Relaxed structures: Cmce BaB2Se6(001) on I41/a SrAu2O4(110)

2 cells of BaB2Se6(001) on 2 of SrAu2O4(110), with [110] along [1-11]; the film is strained by +4.5% and −1.8% in the plane and −0.2% along its normal. The learned potential PET-MAD placed the film on the substrate, for up to three pairs of terminations. DFT then relaxed up to 6 Å on each side of the interface, with the rest of the substrate held and the rest of the film rigid, and the same atoms of each slab alone.

The interface (36 Au, 16 B, 8 Ba, 72 O, 48 Se and 18 Sr atoms), relaxed in r2SCAN+rVV10:
198
Lattice="6.7145 0 0 -2.0689 13.2686 0 0 0 53.76" pbc="T T F"
Au 0.878 2.784 7.283
Au -0.156 9.419 7.283
O 2.273 1.51 7.602
O 1.238 8.145 7.602
O 5.891 2.565 8.028
O 4.857 9.199 8.028
Sr 5.562 6.555 8.432
Sr 4.528 13.19 8.432
O 4.19 0.117 8.664
O 3.156 6.751 8.664
O 4.472 4.502 9.085
O 3.438 11.136 9.085
Au 3.2 1.682 9.357
Au 2.604 4.982 9.392
Au 2.166 8.316 9.357
Au 1.57 11.617 9.392
O 0.694 5.542 9.869
O -0.34 12.176 9.869
O 2.1 3.187 10.124
O 1.065 9.821 10.124
Sr 6.158 3.355 10.438
Sr 5.124 9.99 10.438
O -0.01 0.774 10.792
O -1.044 7.408 10.792
O 4.2 1.76 11.093
O 3.166 8.395 11.093
Au 1.671 0.002 11.553
Au 5.03 0.007 11.594
Au 0.637 6.636 11.553
Au 3.995 6.641 11.594
O 4.813 4.882 12.114
O 3.778 11.516 12.114
O 2.309 5.877 12.367
O 1.274 12.511 12.367
Sr 2.825 3.318 12.614
Sr 1.791 9.952 12.614
O 0.241 3.437 12.956
O -0.793 10.071 12.956
O 1.606 1.11 13.245
O 0.572 7.744 13.245
Au -0.259 1.659 13.752
Au -0.776 4.976 13.752
Au -1.293 8.293 13.752
Au -1.81 11.61 13.752
O 4.591 2.207 14.26
O 3.556 8.841 14.26
O 4.922 6.515 14.549
O 3.887 13.149 14.549
Sr 3.357 0 14.844
Sr 2.323 6.634 14.844
O 2.841 4.085 15.14
O 1.807 10.719 15.14
O 0.332 5.075 15.428
O -0.702 11.71 15.428
Au 1.161 3.317 15.936
Au 4.519 3.317 15.936
Au 0.127 9.952 15.936
Au 3.484 9.952 15.936
O 1.991 1.559 16.444
O 0.956 8.193 16.444
O 6.196 2.55 16.732
O 5.162 9.184 16.732
Sr 0 0 17.028
Sr -1.034 6.634 17.028
O 4.116 0.119 17.323
O 3.081 6.754 17.323
O 4.446 4.427 17.612
O 3.412 11.062 17.612
Au 3.099 1.659 18.119
Au 2.581 4.976 18.119
Au 2.064 8.293 18.119
Au 1.547 11.61 18.119
O 0.716 5.524 18.627
O -0.318 12.159 18.627
O 2.082 3.198 18.916
O 1.047 9.832 18.916
Sr -0.517 3.317 19.211
Sr -1.552 9.952 19.211
O 0.001 0.768 19.506
O -1.033 7.402 19.506
O 4.207 1.758 19.795
O 3.172 8.393 19.795
Au 1.679 0 20.303
Au 5.036 0 20.303
Au 0.644 6.634 20.303
Au 4.001 6.634 20.303
O 4.831 4.876 20.811
O 3.796 11.51 20.811
O 2.322 5.867 21.099
O 1.287 12.501 21.099
Sr 2.842 3.314 21.414
Sr 1.811 9.961 21.399
O 0.24 3.418 21.696
O -0.778 10.096 21.697
O 1.579 1.116 21.971
O 0.566 7.751 21.966
Au 6.427 1.66 22.483
Au -0.757 4.96 22.455
Au -1.288 8.323 22.459
Au 4.899 11.613 22.482
O 4.57 2.207 23.019
O 3.574 8.903 23.018
O 4.906 6.518 23.168
O 3.853 13.139 23.242
Sr 3.302 0.011 23.548
Sr 2.364 6.6 23.607
O 2.834 4.091 23.936
O 1.818 10.733 23.907
O 0.377 5.05 24.123
O -0.728 11.714 24.188
Au 4.527 3.372 24.684
Au 0.126 9.961 24.651
Au 3.501 9.968 24.718
Au 1.179 3.326 24.767
O 0.891 8.13 25.053
O 1.919 1.538 25.398
O 6.186 2.526 25.369
O 5.18 9.177 25.422
Sr 5.627 6.656 25.456
Sr 6.543 0.027 25.606
O 4.146 0.068 25.786
O 3.233 6.936 26.075
O 4.435 4.617 26.201
O 3.37 10.96 26.541
Au 2.047 8.401 26.71
Au 3.129 1.152 27.015
Se 0.408 9.82 27.991
Se 3.7 9.767 27.956
Se 5.742 3.058 28.166
Ba 3.699 5.708 28.273
Se 0.424 6.478 28.545
Se 4.867 0.348 28.589
Se 2.231 2.84 28.638
B 2.025 10.177 29.248
B -0.02 8.303 29.508
B 0.435 3.172 29.6
B 5.073 1.97 29.792
Se 2.052 11.949 30.23
Se 4.857 8.319 30.277
Ba -1.258 11.489 30.422
Se 0.456 5.021 30.473
Se 3.41 2.585 30.68
Se 1.509 8.898 30.772
Se -0.043 1.765 31.058
Se 4.582 4.988 33.338
Se 0.19 11.622 33.338
Se 2.906 1.541 33.834
Se 1.427 5.406 33.812
Se 5.229 8.175 33.834
Se 3.75 12.04 33.812
Ba 6.331 2.271 34.783
B 3.104 4.814 34.777
B 5.165 6.355 34.792
Ba 1.939 8.906 34.783
B -1.288 11.448 34.777
B 0.774 12.989 34.792
Se 3.046 2.99 35.733
Se -1.346 9.624 35.733
Se 0.126 5.764 35.759
Se 2.449 12.399 35.759
Se 3.687 6.181 36.233
Se -0.705 12.815 36.233
Se 5.887 2.861 38.473
Se 1.495 9.495 38.473
Se 2.324 2.444 38.947
Se 4.647 9.078 38.947
Se 0.854 6.308 38.973
Se 3.176 12.942 38.973
B 5.304 1.494 39.932
B 0.649 3.038 39.914
Ba 4.142 5.576 39.923
B 0.912 8.129 39.932
B 2.972 9.672 39.914
Ba -0.25 12.211 39.923
Se 3.63 2.096 40.896
Se 0.71 4.856 40.874
Se -0.762 8.731 40.896
Se 3.032 11.491 40.874
Se 0.067 1.671 41.37
Se 2.39 8.305 41.37
Se 4.437 5.155 43.563
Se 0.045 11.789 43.563
Se 1.255 5.317 44.141
Se 3.578 11.951 44.141
Se 2.99 1.647 44.192
Se 5.313 8.281 44.192
Ba 6.299 2.396 44.767
Ba 1.907 9.031 44.767
B 3.012 4.913 45.059
B 5.066 6.442 45.089
B -1.38 11.548 45.059
B 0.674 13.077 45.089
Se 3.162 3.128 46.075
Se -0.076 5.647 46.083
Se -1.23 9.762 46.075
Se 2.247 12.281 46.083
Se 3.514 6.369 46.431
Se -0.878 13.003 46.431

The strained slab of Cmce BaB2Se6(001) alone (16 B, 8 Ba and 48 Se atoms), relaxed in r2SCAN+rVV10:
72
Lattice="6.7145 0 0 -2.0689 13.2686 0 0 0 32" pbc="T T F"
Se 5.77 2.914 6.953
Se 1.372 9.549 6.955
Se 2.198 2.218 7.281
Se 0.986 6.298 7.3
Se 4.514 8.844 7.28
Se 3.313 12.932 7.3
B 5.272 1.456 8.321
B 0.608 2.982 8.287
B 0.873 8.089 8.322
B 2.927 9.614 8.286
Ba 4.158 5.57 8.58
Ba -0.227 12.21 8.582
Se 3.516 1.881 9.234
Se 0.835 4.824 9.189
Se -0.884 8.511 9.233
Se 3.162 11.455 9.187
Se 0.01 1.658 9.803
Se 2.326 8.293 9.804
Se 4.646 4.848 11.986
Se 0.254 11.483 11.986
Se 2.97 1.401 12.483
Se 1.492 5.266 12.46
Se 5.293 8.036 12.483
Se 3.815 11.9 12.46
Ba -0.319 2.132 13.431
B 3.168 4.674 13.425
B 5.23 6.215 13.441
Ba 2.004 8.766 13.431
B -1.224 11.309 13.425
B 0.838 12.849 13.441
Se 3.11 2.85 14.381
Se 0.191 5.625 14.407
Se -1.281 9.484 14.381
Se 2.514 12.259 14.407
Se 3.752 6.041 14.881
Se -0.64 12.675 14.881
Se 5.951 2.721 17.121
Se 1.56 9.356 17.121
Se 2.389 2.304 17.596
Se 0.918 6.168 17.622
Se 4.711 8.938 17.596
Se 3.241 12.803 17.622
B 5.368 1.355 18.58
B 0.714 2.898 18.562
Ba 4.207 5.437 18.571
B 0.977 7.989 18.58
B 3.037 9.533 18.562
Ba -0.185 12.071 18.571
Se 3.695 1.957 19.544
Se 0.774 4.717 19.522
Se -0.697 8.591 19.544
Se 3.097 11.351 19.522
Se 0.132 1.531 20.018
Se 2.455 8.165 20.018
Se 4.502 5.015 22.211
Se 0.11 11.65 22.211
Se 3.055 1.508 22.841
Se 1.319 5.177 22.789
Se 5.378 8.142 22.841
Se 3.642 11.812 22.789
Ba -0.351 2.257 23.416
Ba 1.971 8.891 23.416
B 3.077 4.774 23.707
B 5.13 6.303 23.737
B -1.315 11.408 23.707
B 0.738 12.937 23.737
Se 3.226 2.988 24.724
Se -0.011 5.507 24.732
Se -1.166 9.623 24.724
Se 2.312 12.142 24.732
Se 3.578 6.229 25.079
Se -0.814 12.863 25.079
